Relaxed structures from a DFT study of Mg at the Σ5 (210)[001] symmetric tilt grain boundary in fcc Ir

They can include metastable forms and reference structures, such as a clean host or a free molecule. Learned potentials proposed many of the starting structures, and made any amorphous part.

A periodic cell (Ir149Mg), relaxed in r2SCAN with the first 25 atoms held:
150
Lattice="9.6125 4.2988 0 0 8.5976 0 0 0 26.6006" pbc="T T T"
Ir 0 0.479 1.174
Ir 1.923 4.778 1.174
Ir 5.767 4.778 1.174
Ir 3.845 9.077 1.174
Ir 7.69 9.077 1.174
Ir 0 3.017 1.84
Ir 3.845 3.017 1.84
Ir 1.923 7.316 1.84
Ir 5.767 7.316 1.84
Ir 7.69 11.615 1.84
Ir 0 2.996 24.702
Ir 3.845 2.996 24.702
Ir 1.923 7.295 24.702
Ir 5.767 7.295 24.702
Ir 7.69 11.594 24.702
Ir 0 0.45 25.368
Ir 1.923 4.749 25.368
Ir 5.767 4.749 25.368
Ir 3.845 9.048 25.368
Ir 7.69 9.048 25.368
Ir 1.922 2.208 26.577
Ir 0 6.507 26.577
Ir 3.845 6.507 26.577
Ir 7.69 6.507 26.577
Ir 5.767 10.806 26.577
Ir 1.923 1.299 2.747
Ir 0 5.597 2.746
Ir 7.69 5.597 2.747
Ir 5.767 9.897 2.747
Ir 3.845 5.596 2.751
Ir 1.922 3.858 3.639
Ir 5.768 3.858 3.639
Ir -0.001 8.156 3.64
Ir 3.845 8.155 3.642
Ir 7.69 8.156 3.64
Ir -0.001 2.157 4.449
Ir 3.845 2.153 4.446
Ir 1.922 6.455 4.449
Ir 5.768 6.455 4.449
Ir 7.69 10.754 4.449
Ir 0 4.73 5.322
Ir 3.844 4.728 5.328
Ir 7.69 4.73 5.323
Ir 1.922 9.029 5.324
Ir 5.767 9.028 5.324
Ir 1.921 3.016 6.22
Ir 5.769 3.015 6.22
Ir 0 7.313 6.22
Ir 3.845 7.315 6.228
Ir 7.69 7.313 6.22
Ir 0.002 1.307 7.002
Ir 1.921 5.606 7.003
Ir 5.769 5.606 7.003
Ir 3.845 9.908 7.007
Ir 7.689 9.905 7.002
Ir 0 3.887 7.912
Ir 3.846 3.895 7.894
Ir 7.691 3.887 7.912
Ir 1.925 8.185 7.91
Ir 5.766 8.185 7.91
Ir 1.926 2.167 8.776
Ir 0.004 6.46 8.769
Ir 3.845 6.461 8.786
Ir 7.686 6.461 8.769
Ir 5.764 10.765 8.776
Ir 1.925 4.76 9.59
Ir 5.766 4.76 9.59
Ir 9.602 4.754 9.575
Ir 3.845 9.071 9.608
Ir 7.7 9.053 9.575
Ir 3.845 3.038 10.513
Ir 1.922 7.315 10.494
Ir 5.767 7.315 10.495
Ir 9.609 7.309 10.481
Ir 7.694 11.608 10.481
Ir 1.9 1.286 11.334
Ir 5.79 9.884 11.335
Ir 3.845 5.566 11.395
Ir 7.706 5.605 11.382
Ir 9.596 9.904 11.382
Ir 1.888 3.851 12.07
Ir 5.802 3.851 12.071
Ir 3.845 8.131 12.07
Ir 7.693 8.141 12.064
Ir 9.61 12.439 12.064
Ir 0.026 2.085 13.27
Mg 3.845 2.106 13.27
Ir 1.912 6.399 13.272
Ir 5.778 6.401 13.271
Ir 7.666 10.682 13.272
Ir 1.888 3.84 14.469
Ir 5.804 3.839 14.468
Ir 3.847 8.117 14.468
Ir 7.694 8.126 14.475
Ir 9.611 12.425 14.475
Ir 3.847 5.555 15.146
Ir 1.901 1.275 15.204
Ir 7.708 5.593 15.159
Ir 5.792 9.872 15.204
Ir 9.597 9.892 15.158
Ir 3.846 3.025 16.027
Ir 1.924 7.302 16.045
Ir 5.768 7.303 16.045
Ir 9.61 7.297 16.059
Ir 7.694 11.595 16.059
Ir 1.926 4.745 16.948
Ir 5.766 4.745 16.948
Ir 3.846 9.055 16.929
Ir 9.604 4.738 16.963
Ir 7.701 9.037 16.963
Ir 1.927 2.15 17.764
Ir 0.004 6.444 17.771
Ir 3.846 6.444 17.754
Ir 7.687 6.444 17.771
Ir 5.765 10.748 17.763
Ir 0.001 3.87 18.628
Ir 3.846 3.878 18.646
Ir 7.691 3.871 18.629
Ir 1.926 8.169 18.631
Ir 5.766 8.168 18.631
Ir 0.002 1.288 19.537
Ir 1.921 5.587 19.537
Ir 5.769 5.587 19.536
Ir 3.845 9.889 19.532
Ir 7.689 9.886 19.537
Ir 1.922 2.995 20.318
Ir 5.77 2.995 20.319
Ir 0.001 7.293 20.318
Ir 3.846 7.295 20.311
Ir 7.691 7.293 20.318
Ir 0 4.709 21.218
Ir 3.845 4.708 21.212
Ir 7.69 4.708 21.218
Ir 1.922 9.008 21.216
Ir 5.768 9.008 21.216
Ir 0 2.135 22.091
Ir 3.846 2.132 22.094
Ir 1.922 6.434 22.092
Ir 5.769 6.434 22.091
Ir 7.691 10.732 22.091
Ir 1.923 3.834 22.9
Ir 5.768 3.834 22.9
Ir -0.001 8.133 22.899
Ir 3.845 8.131 22.897
Ir 7.691 8.133 22.899
Ir 1.923 1.276 23.792
Ir 0 5.575 23.793
Ir 3.845 5.573 23.788
Ir 7.69 5.575 23.793
Ir 5.767 9.874 23.792

A periodic cell (Ir149Mg), relaxed in r2SCAN with the first 25 atoms held:
150
Lattice="9.6125 4.2988 0 0 8.5976 0 0 0 26.6006" pbc="T T T"
Ir 0 0.479 1.174
Ir 1.923 4.778 1.174
Ir 5.767 4.778 1.174
Ir 3.845 9.077 1.174
Ir 7.69 9.077 1.174
Ir 0 3.017 1.84
Ir 3.845 3.017 1.84
Ir 1.923 7.316 1.84
Ir 5.767 7.316 1.84
Ir 7.69 11.615 1.84
Ir 0 2.996 24.702
Ir 3.845 2.996 24.702
Ir 1.923 7.295 24.702
Ir 5.767 7.295 24.702
Ir 7.69 11.594 24.702
Ir 0 0.45 25.368
Ir 1.923 4.749 25.368
Ir 5.767 4.749 25.368
Ir 3.845 9.048 25.368
Ir 7.69 9.048 25.368
Ir 1.922 2.208 26.577
Ir 0 6.507 26.577
Ir 3.845 6.507 26.577
Ir 7.69 6.507 26.577
Ir 5.767 10.806 26.577
Ir 1.922 1.303 2.748
Ir 0 5.601 2.749
Ir 3.845 5.601 2.749
Ir 7.69 5.601 2.749
Ir 5.767 9.9 2.749
Ir 1.922 3.863 3.646
Ir 5.768 3.862 3.644
Ir -0.001 8.161 3.645
Ir 3.845 8.162 3.645
Ir 7.689 8.161 3.645
Ir -0.001 2.162 4.452
Ir 3.844 2.162 4.452
Ir 1.922 6.462 4.453
Ir 5.766 6.461 4.452
Ir 7.689 10.76 4.452
Ir 3.844 4.739 5.325
Ir 7.689 4.739 5.327
Ir 1.921 9.038 5.328
Ir 5.766 9.037 5.327
Ir 9.611 9.038 5.326
Ir 1.922 3.025 6.232
Ir 5.767 3.027 6.231
Ir 0 7.324 6.232
Ir 3.843 7.324 6.231
Ir 7.689 7.325 6.231
Ir -0.001 1.32 7.008
Ir 1.921 5.616 7.009
Ir 5.766 5.617 7.007
Ir 3.844 9.918 7.008
Ir 7.689 9.916 7.007
Ir 0 3.902 7.914
Ir 3.843 3.902 7.914
Ir 7.691 3.902 7.914
Ir 1.922 8.201 7.917
Ir 5.765 8.202 7.913
Ir 1.921 2.183 8.794
Ir 0.001 6.478 8.79
Ir 3.841 6.479 8.79
Ir 7.688 6.48 8.787
Ir 5.767 10.778 8.788
Ir 0 0.481 9.593
Ir 1.921 4.779 9.597
Ir 5.761 4.781 9.589
Ir 3.842 9.079 9.593
Ir 7.692 9.08 9.59
Ir 3.846 3.034 10.501
Ir 1.921 7.341 10.497
Ir 5.755 7.336 10.492
Ir 9.608 7.332 10.502
Ir 7.699 11.635 10.492
Ir 1.921 1.325 11.433
Ir 0.003 5.623 11.407
Ir 3.838 5.623 11.408
Ir 7.676 5.61 11.39
Ir 5.777 9.909 11.39
Ir 1.921 3.861 12.079
Ir 5.783 3.871 12.061
Ir 0.013 8.187 12.078
Ir 3.829 8.187 12.078
Ir 7.671 8.17 12.061
Ir 3.944 2.141 13.228
Ir 9.511 6.439 13.227
Ir 1.921 6.444 13.284
Ir 5.781 6.365 13.271
Ir 7.674 10.664 13.272
Ir 5.771 3.804 14.482
Ir 1.922 3.877 14.473
Ir 3.929 8.059 14.478
Ir 7.686 8.103 14.482
Ir 9.528 12.357 14.478
Mg 1.921 1.227 14.866
Ir 3.859 5.563 15.143
Ir 7.705 5.566 15.142
Ir 5.751 9.865 15.141
Ir 9.598 9.862 15.145
Ir 0.021 2.978 16.034
Ir 3.822 2.978 16.035
Ir 1.922 7.28 16.024
Ir 5.788 7.286 16.081
Ir 7.668 11.585 16.081
Ir 0.006 0.426 16.931
Ir 1.922 4.702 16.95
Ir 5.769 4.732 16.947
Ir 3.837 9.024 16.931
Ir 7.687 9.03 16.948
Ir 1.922 2.124 17.745
Ir 0.003 6.425 17.749
Ir 3.841 6.425 17.749
Ir 7.697 6.418 17.76
Ir 5.759 10.717 17.76
Ir 0.001 3.849 18.628
Ir 3.843 3.848 18.628
Ir 7.686 3.854 18.64
Ir 1.922 8.159 18.609
Ir 5.771 8.152 18.639
Ir 0.004 1.273 19.522
Ir 1.921 5.572 19.534
Ir 5.764 5.572 19.535
Ir 3.838 9.871 19.522
Ir 7.691 9.871 19.535
Ir 1.923 2.987 20.326
Ir 5.77 2.982 20.302
Ir 0.003 7.283 20.306
Ir 3.842 7.283 20.306
Ir 7.689 7.281 20.302
Ir 3.848 4.703 21.216
Ir 7.69 4.702 21.217
Ir 1.921 9.002 21.21
Ir 5.766 9.001 21.217
Ir 9.608 9.002 21.216
Ir 3.848 2.127 22.091
Ir 1.922 6.428 22.088
Ir 5.768 6.427 22.09
Ir 9.61 6.426 22.09
Ir 7.689 10.725 22.09
Ir 1.922 3.826 22.889
Ir 5.767 3.828 22.896
Ir 0 8.129 22.895
Ir 3.845 8.129 22.894
Ir 7.689 8.127 22.896
Ir 1.922 1.272 23.793
Ir 0 5.573 23.792
Ir 3.845 5.574 23.792
Ir 7.689 5.573 23.792
Ir 5.768 9.872 23.792

A periodic cell (Ir149Mg), relaxed in r2SCAN with the first 25 atoms held:
150
Lattice="9.6125 4.2988 0 0 8.5976 0 0 0 26.6006" pbc="T T T"
Ir 0 0.479 1.174
Ir 1.923 4.778 1.174
Ir 5.767 4.778 1.174
Ir 3.845 9.077 1.174
Ir 7.69 9.077 1.174
Ir 0 3.017 1.84
Ir 3.845 3.017 1.84
Ir 1.923 7.316 1.84
Ir 5.767 7.316 1.84
Ir 7.69 11.615 1.84
Ir 0 2.996 24.702
Ir 3.845 2.996 24.702
Ir 1.923 7.295 24.702
Ir 5.767 7.295 24.702
Ir 7.69 11.594 24.702
Ir 0 0.45 25.368
Ir 1.923 4.749 25.368
Ir 5.767 4.749 25.368
Ir 3.845 9.048 25.368
Ir 7.69 9.048 25.368
Ir 1.922 2.208 26.577
Ir 0 6.507 26.577
Ir 3.845 6.507 26.577
Ir 7.69 6.507 26.577
Ir 5.767 10.806 26.577
Ir 1.922 1.294 2.746
Ir 0 5.596 2.747
Ir 3.845 5.596 2.747
Ir 7.689 5.596 2.746
Ir 5.769 9.895 2.747
Ir 1.923 3.849 3.65
Ir 5.767 3.851 3.643
Ir 0 8.152 3.644
Ir 3.845 8.152 3.645
Ir 7.69 8.151 3.643
Ir 3.847 2.149 4.449
Ir 5.768 6.448 4.45
Ir 9.61 6.448 4.45
Ir 7.689 10.747 4.45
Ir 1.922 6.45 4.453
Ir 3.848 4.723 5.324
Ir 7.69 4.723 5.322
Ir 1.922 9.023 5.331
Ir 5.767 9.021 5.323
Ir 9.608 9.023 5.324
Ir 1.922 3.007 6.213
Ir 5.769 3.002 6.236
Ir 0.002 7.302 6.233
Ir 3.843 7.303 6.233
Ir 7.689 7.301 6.236
Ir 0.005 1.292 7.017
Ir 1.922 5.591 7.005
Ir 5.765 5.591 7.004
Ir 3.839 9.889 7.017
Ir 7.692 9.889 7.004
Ir 0.002 3.864 7.913
Ir 3.844 3.864 7.912
Ir 7.686 3.87 7.901
Ir 1.923 8.175 7.932
Ir 5.772 8.169 7.901
Ir 1.922 2.141 8.794
Ir 0.004 6.441 8.792
Ir 3.841 6.441 8.792
Ir 7.698 6.434 8.779
Ir 5.759 10.734 8.779
Ir 0.007 0.442 9.606
Ir 1.922 4.716 9.588
Ir 5.769 4.747 9.59
Ir 3.837 9.04 9.606
Ir 7.688 9.046 9.59
Ir 0.021 2.989 10.505
Ir 3.823 2.99 10.505
Ir 1.923 7.292 10.516
Ir 5.789 7.298 10.458
Ir 7.669 11.597 10.458
Ir 3.858 5.574 11.399
Ir 7.704 5.577 11.398
Ir 5.752 9.876 11.399
Ir 9.598 9.873 11.397
Mg 1.923 1.239 11.668
Ir 5.771 3.816 12.057
Ir 1.922 3.893 12.067
Ir 3.931 8.073 12.06
Ir 7.686 8.115 12.057
Ir 9.527 12.372 12.06
Ir 3.948 2.132 13.312
Ir 1.923 6.446 13.256
Ir 5.781 6.366 13.271
Ir 9.509 6.431 13.309
Ir 7.677 10.666 13.271
Ir 1.923 3.845 14.459
Ir 5.787 3.859 14.478
Ir 0.015 8.173 14.463
Ir 3.83 8.173 14.463
Ir 7.672 8.158 14.478
Ir 1.923 1.315 15.108
Ir 0.006 5.611 15.133
Ir 3.841 5.612 15.133
Ir 7.679 5.6 15.151
Ir 5.78 9.898 15.15
Ir 3.849 3.022 16.038
Ir 1.922 7.329 16.044
Ir 5.757 7.325 16.048
Ir 9.609 7.321 16.037
Ir 7.702 11.623 16.048
Ir 0.002 0.466 16.946
Ir 1.923 4.763 16.939
Ir 5.763 4.766 16.949
Ir 3.844 9.064 16.946
Ir 7.694 9.065 16.948
Ir 1.922 2.167 17.746
Ir 3.842 6.462 17.75
Ir 0.003 6.462 17.75
Ir 7.689 6.464 17.753
Ir 5.769 10.763 17.753
Ir 0.001 3.886 18.627
Ir 3.845 3.886 18.627
Ir 7.692 3.887 18.627
Ir 1.923 8.186 18.624
Ir 5.766 8.186 18.628
Ir 0 1.303 19.53
Ir 1.922 5.597 19.529
Ir 5.767 5.599 19.532
Ir 3.844 9.9 19.531
Ir 7.69 9.898 19.532
Ir 1.923 3.006 20.307
Ir 5.769 3.007 20.308
Ir 0.001 7.305 20.307
Ir 3.845 7.305 20.307
Ir 7.69 7.306 20.308
Ir -0.001 4.719 21.214
Ir 3.845 4.719 21.215
Ir 7.689 4.719 21.213
Ir 1.922 9.018 21.212
Ir 5.767 9.018 21.213
Ir 0 2.141 22.088
Ir 3.845 2.141 22.089
Ir 1.923 6.44 22.087
Ir 5.768 6.44 22.089
Ir 7.69 10.739 22.089
Ir 1.922 3.839 22.893
Ir 5.768 3.839 22.895
Ir 0 8.139 22.893
Ir 3.845 8.138 22.894
Ir 7.69 8.138 22.895
Ir 1.922 1.281 23.791
Ir 0 5.579 23.79
Ir 3.844 5.579 23.79
Ir 7.69 5.58 23.791
Ir 5.767 9.878 23.79

A periodic cell (Ir149Mg), relaxed in r2SCAN with the first 25 atoms held:
150
Lattice="9.6125 4.2988 0 0 8.5976 0 0 0 26.6006" pbc="T T T"
Ir 0 0.479 1.174
Ir 1.923 4.778 1.174
Ir 5.767 4.778 1.174
Ir 3.845 9.077 1.174
Ir 7.69 9.077 1.174
Ir 0 3.017 1.84
Ir 3.845 3.017 1.84
Ir 1.923 7.316 1.84
Ir 5.767 7.316 1.84
Ir 7.69 11.615 1.84
Ir 0 2.996 24.702
Ir 3.845 2.996 24.702
Ir 1.923 7.295 24.702
Ir 5.767 7.295 24.702
Ir 7.69 11.594 24.702
Ir 0 0.45 25.368
Ir 1.923 4.749 25.368
Ir 5.767 4.749 25.368
Ir 3.845 9.048 25.368
Ir 7.69 9.048 25.368
Ir 1.922 2.208 26.577
Ir 0 6.507 26.577
Ir 3.845 6.507 26.577
Ir 7.69 6.507 26.577
Ir 5.767 10.806 26.577
Ir 1.919 1.301 2.748
Ir -0.001 5.601 2.745
Ir 3.844 5.603 2.749
Ir 7.691 5.601 2.745
Ir 5.771 9.898 2.748
Ir 1.92 3.86 3.644
Ir 5.769 3.86 3.643
Ir 0.002 8.159 3.64
Ir 3.845 8.164 3.649
Ir 7.689 8.159 3.64
Ir 3.845 2.165 4.437
Ir 1.924 6.458 4.454
Ir 5.765 6.458 4.454
Ir 9.61 6.457 4.463
Ir 7.693 10.756 4.462
Ir 0.002 4.734 5.32
Ir 3.844 4.734 5.327
Ir 7.687 4.734 5.321
Ir 1.924 9.033 5.331
Ir 5.764 9.032 5.332
Ir 1.919 3.016 6.233
Ir 5.77 3.016 6.233
Ir 3.845 7.329 6.25
Ir 7.699 7.311 6.214
Ir 9.602 11.61 6.215
Ir -0.001 1.302 7.013
Ir 1.923 5.609 7.01
Ir 5.765 5.609 7.011
Ir 3.844 9.919 7.01
Ir 7.69 9.9 7.013
Ir 3.845 3.863 7.921
Ir 7.702 3.911 7.908
Ir 1.912 8.182 7.91
Ir 5.777 8.182 7.911
Ir 9.599 8.209 7.907
Ir 1.904 2.18 8.787
Ir 3.845 6.453 8.784
Ir 7.69 6.476 8.79
Ir 5.784 10.777 8.787
Ir 9.611 10.774 8.79
Ir 0.021 0.474 9.592
Ir 1.918 4.772 9.592
Ir 5.771 4.772 9.593
Mg 3.844 9.091 9.583
Ir 7.667 9.071 9.592
Ir 3.844 3.046 10.505
Ir 1.922 7.323 10.504
Ir 5.766 7.323 10.504
Ir 9.609 7.33 10.489
Ir 7.691 11.628 10.489
Ir 1.911 1.314 11.42
Ir 3.844 5.636 11.398
Ir 7.702 5.604 11.409
Ir 5.776 9.911 11.42
Ir 9.598 9.903 11.408
Ir 1.912 3.86 12.063
Ir 5.777 3.86 12.063
Ir 3.844 8.168 12.054
Ir 7.696 8.16 12.07
Ir 9.605 12.459 12.07
Ir 3.845 2.098 13.247
Ir 1.907 6.383 13.277
Ir 5.782 6.384 13.277
Ir 9.604 6.397 13.299
Ir 7.698 10.696 13.3
Ir 1.921 3.824 14.473
Ir 5.77 3.824 14.474
Ir 3.845 8.13 14.468
Ir 7.692 8.111 14.477
Ir 9.611 12.41 14.477
Ir 1.922 1.284 15.132
Ir 3.845 5.587 15.135
Ir 7.692 5.579 15.143
Ir 5.768 9.882 15.132
Ir 9.611 9.878 15.143
Ir 3.845 3.006 16.045
Ir 1.923 7.298 16.046
Ir 5.767 7.298 16.046
Ir 0.002 2.998 16.051
Ir 7.688 11.596 16.05
Ir 0.002 0.441 16.943
Ir 1.922 4.741 16.945
Ir 5.768 4.741 16.945
Ir 3.845 9.033 16.929
Ir 7.688 9.039 16.943
Ir 1.925 2.14 17.75
Ir 0 6.44 17.754
Ir 3.845 6.438 17.75
Ir 7.689 6.441 17.754
Ir 5.765 10.738 17.751
Ir 0.001 3.866 18.626
Ir 3.845 3.865 18.627
Ir 7.69 3.866 18.626
Ir 1.924 8.166 18.626
Ir 5.766 8.166 18.626
Ir 1.921 5.581 19.53
Ir 5.767 5.581 19.53
Ir 9.611 5.581 19.528
Ir 3.845 9.88 19.528
Ir 7.69 9.88 19.528
Ir 1.923 2.989 20.308
Ir 5.768 2.989 20.308
Ir 0 7.289 20.308
Ir 3.846 7.289 20.308
Ir 7.69 7.29 20.308
Ir 3.844 4.706 21.212
Ir 7.69 4.707 21.214
Ir 1.922 9.005 21.212
Ir 5.767 9.005 21.212
Ir 9.611 9.005 21.214
Ir 0 2.132 22.087
Ir 3.845 2.132 22.089
Ir 1.923 6.43 22.087
Ir 5.767 6.431 22.087
Ir 7.69 10.73 22.087
Ir 1.922 3.832 22.894
Ir 5.767 3.832 22.894
Ir 0 8.131 22.895
Ir 3.845 8.13 22.894
Ir 7.689 8.13 22.895
Ir 1.922 1.275 23.79
Ir 0 5.574 23.79
Ir 3.845 5.574 23.79
Ir 7.689 5.574 23.79
Ir 5.768 9.873 23.79

A periodic cell (Ir149Mg), relaxed in r2SCAN with the first 25 atoms held:
150
Lattice="9.6125 4.2988 0 0 8.5976 0 0 0 26.6006" pbc="T T T"
Ir 0 0.479 1.174
Ir 1.923 4.778 1.174
Ir 5.767 4.778 1.174
Ir 3.845 9.077 1.174
Ir 7.69 9.077 1.174
Ir 0 3.017 1.84
Ir 3.845 3.017 1.84
Ir 1.923 7.316 1.84
Ir 5.767 7.316 1.84
Ir 7.69 11.615 1.84
Ir 0 2.996 24.702
Ir 3.845 2.996 24.702
Ir 1.923 7.295 24.702
Ir 5.767 7.295 24.702
Ir 7.69 11.594 24.702
Ir 0 0.45 25.368
Ir 1.923 4.749 25.368
Ir 5.767 4.749 25.368
Ir 3.845 9.048 25.368
Ir 7.69 9.048 25.368
Ir 1.922 2.208 26.577
Ir 0 6.507 26.577
Ir 3.845 6.507 26.577
Ir 7.69 6.507 26.577
Ir 5.767 10.806 26.577
Ir 1.922 1.299 2.749
Ir 0 5.598 2.749
Ir 3.845 5.598 2.749
Ir 7.689 5.598 2.748
Ir 5.768 9.897 2.749
Ir 1.922 3.857 3.645
Ir 5.767 3.857 3.645
Ir -0.001 8.156 3.644
Ir 3.845 8.156 3.645
Ir 7.689 8.156 3.644
Ir 0 2.156 4.454
Ir 3.844 2.156 4.451
Ir 1.922 6.454 4.453
Ir 5.767 6.454 4.453
Ir 7.689 10.754 4.454
Ir 3.844 4.729 5.327
Ir 7.689 4.73 5.326
Ir 1.922 9.028 5.328
Ir 5.766 9.029 5.328
Ir 9.611 9.029 5.326
Ir 1.922 3.013 6.231
Ir 5.767 3.013 6.231
Ir -0.001 7.313 6.23
Ir 3.845 7.312 6.231
Ir 7.689 7.313 6.231
Ir 1.921 5.604 7.009
Ir 5.767 5.604 7.009
Ir 9.611 5.604 7.01
Ir 3.844 9.903 7.01
Ir 7.69 9.903 7.01
Ir 0 3.887 7.914
Ir 3.845 3.886 7.914
Ir 7.689 3.887 7.915
Ir 1.924 8.187 7.914
Ir 5.765 8.187 7.915
Ir 1.924 2.162 8.79
Ir -0.001 6.462 8.786
Ir 3.844 6.46 8.79
Ir 7.688 6.462 8.786
Ir 5.764 10.76 8.789
Ir 0.001 0.462 9.595
Ir 1.921 4.762 9.593
Ir 5.766 4.762 9.593
Ir 3.844 9.054 9.608
Ir 7.687 9.06 9.595
Ir 0.001 3.016 10.489
Ir 3.844 3.023 10.494
Ir 1.922 7.316 10.493
Ir 5.766 7.316 10.494
Ir 7.687 11.613 10.489
Ir 1.921 1.3 11.408
Ir 3.844 5.603 11.406
Ir 7.689 5.595 11.399
Ir 5.766 9.898 11.408
Ir 9.611 9.894 11.398
Ir 1.919 3.844 12.066
Ir 5.768 3.844 12.066
Ir 3.844 8.149 12.071
Ir 7.691 8.131 12.063
Ir 9.609 12.43 12.062
Ir 9.603 6.399 13.244
Ir 7.698 10.698 13.243
Ir 3.845 2.095 13.298
Ir 1.907 6.384 13.268
Ir 5.782 6.384 13.269
Ir 1.912 3.839 14.476
Ir 5.778 3.839 14.476
Ir 3.845 8.147 14.484
Ir 7.696 8.139 14.47
Ir 9.607 12.438 14.47
Ir 1.913 1.298 15.121
Ir 3.845 5.619 15.143
Ir 7.704 5.588 15.132
Ir 5.777 9.895 15.12
Ir 9.599 9.887 15.133
Ir 3.845 3.027 16.034
Ir 1.923 7.304 16.036
Ir 5.767 7.304 16.036
Ir 9.61 7.311 16.051
Ir 7.692 11.611 16.051
Ir 0.022 0.452 16.946
Ir 1.918 4.75 16.945
Ir 5.771 4.75 16.945
Ir 7.667 9.05 16.946
Mg 3.845 9.07 16.955
Ir 1.905 2.158 17.753
Ir 3.844 6.431 17.756
Ir 0 6.453 17.751
Ir 7.69 6.454 17.751
Ir 5.785 10.756 17.753
Ir 3.845 3.841 18.62
Ir 7.703 3.89 18.632
Ir 1.913 8.161 18.631
Ir 5.777 8.161 18.63
Ir 9.6 8.188 18.633
Ir -0.001 1.279 19.526
Ir 1.923 5.586 19.529
Ir 5.765 5.585 19.528
Ir 3.844 9.896 19.53
Ir 7.69 9.877 19.526
Ir 1.92 2.992 20.306
Ir 5.771 2.992 20.306
Ir 3.845 7.304 20.29
Ir 7.7 7.287 20.325
Ir 9.603 11.586 20.324
Ir 0.002 4.71 21.219
Ir 3.845 4.71 21.213
Ir 7.687 4.71 21.219
Ir 1.924 9.009 21.209
Ir 5.764 9.008 21.208
Ir 3.845 2.141 22.104
Ir 1.925 6.434 22.086
Ir 5.766 6.434 22.086
Ir 9.61 6.433 22.078
Ir 7.693 10.732 22.078
Ir 1.92 3.835 22.896
Ir 5.769 3.835 22.896
Ir 0.002 8.133 22.899
Ir 3.845 8.138 22.891
Ir 7.689 8.133 22.899
Ir 1.919 1.277 23.791
Ir 3.845 5.578 23.79
Ir 7.69 5.577 23.793
Ir 5.771 9.874 23.791
Ir 9.611 9.876 23.794

A periodic cell (Ir149Mg), relaxed in r2SCAN with the first 25 atoms held:
150
Lattice="9.6125 4.2988 0 0 8.5976 0 0 0 26.6006" pbc="T T T"
Ir 0 0.479 1.174
Ir 1.923 4.778 1.174
Ir 5.767 4.778 1.174
Ir 3.845 9.077 1.174
Ir 7.69 9.077 1.174
Ir 0 3.017 1.84
Ir 3.845 3.017 1.84
Ir 1.923 7.316 1.84
Ir 5.767 7.316 1.84
Ir 7.69 11.615 1.84
Ir 0 2.996 24.702
Ir 3.845 2.996 24.702
Ir 1.923 7.295 24.702
Ir 5.767 7.295 24.702
Ir 7.69 11.594 24.702
Ir 0 0.45 25.368
Ir 1.923 4.749 25.368
Ir 5.767 4.749 25.368
Ir 3.845 9.048 25.368
Ir 7.69 9.048 25.368
Ir 1.922 2.208 26.577
Ir 0 6.507 26.577
Ir 3.845 6.507 26.577
Ir 7.69 6.507 26.577
Ir 5.767 10.806 26.577
Ir 1.922 1.302 2.749
Ir 0 5.6 2.748
Ir 7.689 5.599 2.748
Ir 5.767 9.899 2.75
Ir 3.844 5.596 2.759
Ir 1.919 3.859 3.642
Ir 5.772 3.859 3.642
Ir 0.002 8.159 3.642
Ir 3.845 8.161 3.646
Ir 7.688 8.159 3.642
Ir 0 2.16 4.449
Ir 7.69 10.758 4.449
Ir 3.845 2.163 4.458
Ir 1.919 6.46 4.453
Ir 5.77 6.459 4.453
Ir 3.845 4.739 5.312
Ir 7.693 4.737 5.334
Ir 1.923 9.034 5.331
Ir 5.766 9.034 5.331
Ir 9.608 9.036 5.333
Ir 1.922 3.021 6.231
Ir 5.768 3.021 6.231
Ir -0.001 7.319 6.224
Ir 3.845 7.319 6.235
Ir 7.69 7.319 6.224
Ir 1.924 5.607 7.008
Ir 5.766 5.607 7.009
Ir 9.609 5.607 7.004
Ir 3.845 9.92 7.023
Ir 7.693 9.906 7.005
Ir -0.001 3.889 7.916
Ir 3.844 3.903 7.91
Ir 7.691 3.889 7.916
Ir 1.925 8.19 7.92
Ir 5.764 8.19 7.92
Ir 1.917 2.167 8.778
Ir 3.845 6.439 8.794
Ir 7.697 6.481 8.782
Ir 5.772 10.765 8.778
Ir 9.605 10.78 8.782
Ir 0 0.472 9.595
Ir 1.92 4.774 9.592
Ir 5.768 4.774 9.593
Ir 3.845 9.063 9.597
Ir 7.689 9.07 9.596
Ir 0.024 3.022 10.487
Ir 1.923 7.329 10.495
Ir 5.766 7.329 10.496
Ir 7.665 11.62 10.487
Mg 3.844 2.998 10.557
Ir 1.898 1.31 11.42
Ir 3.844 5.633 11.414
Ir 7.693 5.6 11.391
Ir 5.79 9.908 11.419
Ir 9.607 9.899 11.391
Ir 1.891 3.861 12.072
Ir 5.797 3.86 12.071
Ir 7.707 8.131 12.065
Ir 3.845 8.188 12.068
Ir 9.595 12.43 12.064
Ir 3.845 2.063 13.341
Ir 1.918 6.404 13.271
Ir 5.772 6.403 13.27
Ir 9.594 6.391 13.27
Ir 7.707 10.69 13.272
Ir 1.94 3.813 14.472
Ir 5.751 3.813 14.471
Ir 0.002 8.129 14.475
Ir 3.846 8.11 14.479
Ir 7.69 8.13 14.476
Ir 1.911 1.28 15.143
Ir 0.008 5.58 15.137
Ir 3.846 5.576 15.136
Ir 7.683 5.58 15.137
Ir 5.78 9.877 15.143
Ir -0.001 3.001 16.045
Ir 3.845 2.987 16.039
Ir 1.921 7.298 16.047
Ir 5.77 7.298 16.047
Ir 7.691 11.6 16.045
Ir 1.924 4.739 16.943
Ir 5.766 4.739 16.943
Ir 9.608 4.739 16.948
Ir 3.845 9.038 16.947
Ir 7.695 9.037 16.948
Ir 1.921 2.141 17.754
Ir 0 6.438 17.752
Ir 3.845 6.439 17.751
Ir 7.69 6.438 17.752
Ir 5.769 10.739 17.754
Ir 0.002 3.865 18.628
Ir 3.845 3.864 18.629
Ir 7.689 3.865 18.628
Ir 1.922 8.164 18.627
Ir 5.769 8.164 18.627
Ir 1.922 5.58 19.528
Ir 5.766 5.58 19.528
Ir 9.611 5.58 19.532
Ir 3.845 9.88 19.53
Ir 7.69 9.879 19.532
Ir 1.923 2.99 20.309
Ir 5.769 2.99 20.309
Ir 0.001 7.289 20.309
Ir 3.846 7.288 20.308
Ir 7.69 7.288 20.31
Ir 0 4.705 21.213
Ir 3.845 4.707 21.215
Ir 7.689 4.705 21.214
Ir 1.922 9.005 21.213
Ir 5.767 9.005 21.213
Ir 0 2.131 22.089
Ir 3.845 2.131 22.089
Ir 1.922 6.43 22.087
Ir 5.768 6.43 22.087
Ir 7.691 10.729 22.089
Ir 1.922 3.831 22.896
Ir 5.768 3.831 22.895
Ir 0 8.13 22.895
Ir 3.845 8.13 22.894
Ir 7.69 8.131 22.895
Ir 1.922 1.274 23.791
Ir 0 5.574 23.79
Ir 3.845 5.574 23.791
Ir 7.689 5.575 23.79
Ir 5.767 9.872 23.791
